Relaxed point defects in SrHf4N6 (C2/m)

Each is one defect in a periodic cell, named by the atoms that it adds and removes. Nearby atoms may have rearranged, and its site needn't be the most stable one. Unless it was free, the lattice is the bulk crystal's, which may come from another functional.

One N vacancy (Hf40N59Sr10), relaxed in r2SCAN:
109
Lattice="-8.232 8.0158 -0.8241 -8.232 -8.0158 -0.8241 -21.9318 0 9.294" pbc="T T T"
N -9.778 -6.4 -0.819
N -9.841 -3.214 -0.833
Hf -8.458 -1.761 -0.785
N -9.77 0 -0.801
Hf -8.458 1.761 -0.785
N -9.841 3.214 -0.833
N -9.778 6.4 -0.819
Sr -19.374 0 0.199
Hf -14.614 -4.848 0.368
N -16.039 -3.24 0.412
Hf -14.636 -1.611 0.415
N -16.049 0 0.425
Hf -14.636 1.611 0.415
N -16.039 3.24 0.412
Hf -14.614 4.848 0.368
Sr -11.135 -4.813 0.985
Sr -11.135 4.813 0.985
Sr -11.238 -1.594 1.06
Sr -11.238 1.594 1.06
N -13.29 -3.213 1.184
N -7.78 -1.546 1.227
N -13.3 0 1.197
N -7.78 1.546 1.227
N -13.29 3.213 1.184
N -13.271 -6.409 1.251
N -13.271 6.409 1.251
Hf -6.391 0 1.669
N -18.211 -4.812 1.924
N -18.203 -1.604 1.949
N -18.203 1.604 1.949
N -18.211 4.812 1.924
N -23.522 0 2.002
Hf -16.903 -6.38 2.273
Hf -16.858 -3.194 2.281
Hf -16.863 0 2.288
Hf -16.858 3.194 2.281
Hf -16.903 6.38 2.273
Hf -22.005 -1.655 2.496
Hf -22.005 1.655 2.496
N -9.977 0 2.769
N -15.34 -1.61 2.912
N -15.34 1.61 2.912
N -15.357 -4.799 2.965
N -15.357 4.799 2.965
N -20.701 -3.223 3.196
Hf -13.793 -3.196 3.192
N -20.697 0 3.224
Hf -13.803 0 3.223
N -20.701 3.223 3.196
Hf -13.793 3.196 3.192
N -25.9 -1.593 3.617
N -25.9 1.593 3.617
Hf -19.207 -4.798 3.811
Hf -19.173 -1.597 3.839
Hf -19.173 1.597 3.839
Hf -19.207 4.798 3.811
N -12.478 -1.604 4.002
N -12.478 1.604 4.002
Hf -24.581 -3.215 4.377
N -17.675 -3.207 4.45
Hf -24.588 0 4.437
Hf -24.581 3.215 4.377
N -17.675 3.207 4.45
N -17.679 0 4.464
Hf -10.965 0 4.642
N -23.024 -1.593 4.665
N -23.024 1.593 4.665
N -23.06 -4.822 4.784
N -23.06 4.822 4.784
N -28.407 0 4.884
Hf -16.371 -1.597 5.255
Hf -16.371 1.597 5.255
Hf -21.542 -6.417 5.356
Hf -21.508 -3.208 5.368
Hf -21.498 0 5.367
Hf -21.508 3.208 5.368
Hf -21.542 6.417 5.356
N -14.811 0 5.553
N -20.177 -4.81 5.689
N -20.172 -1.608 5.72
N -20.172 1.608 5.72
N -20.177 4.81 5.689
N -25.106 -3.206 6.426
N -30.552 -1.595 6.429
Hf -31.978 0 6.421
N -25.129 0 6.431
N -30.552 1.595 6.429
N -25.106 3.206 6.426
N -25.098 -6.412 6.454
Sr -27.185 -1.68 6.479
Sr -27.185 1.68 6.479
N -25.098 6.412 6.454
Sr -27.24 -4.826 6.667
Sr -27.24 4.826 6.667
Hf -23.787 -4.787 7.149
Hf -23.787 4.787 7.149
N -22.358 -3.187 7.207
Hf -23.771 -1.602 7.244
N -22.37 0 7.212
Hf -23.771 1.602 7.244
N -22.358 3.187 7.207
Sr -18.995 0 7.489
N -28.62 -3.116 8.438
N -28.62 3.116 8.438
N -28.611 -6.399 8.461
Hf -30.14 -4.874 8.452
Hf -30.14 4.874 8.452
N -28.611 6.399 8.461
Hf -21.933 0 9.292
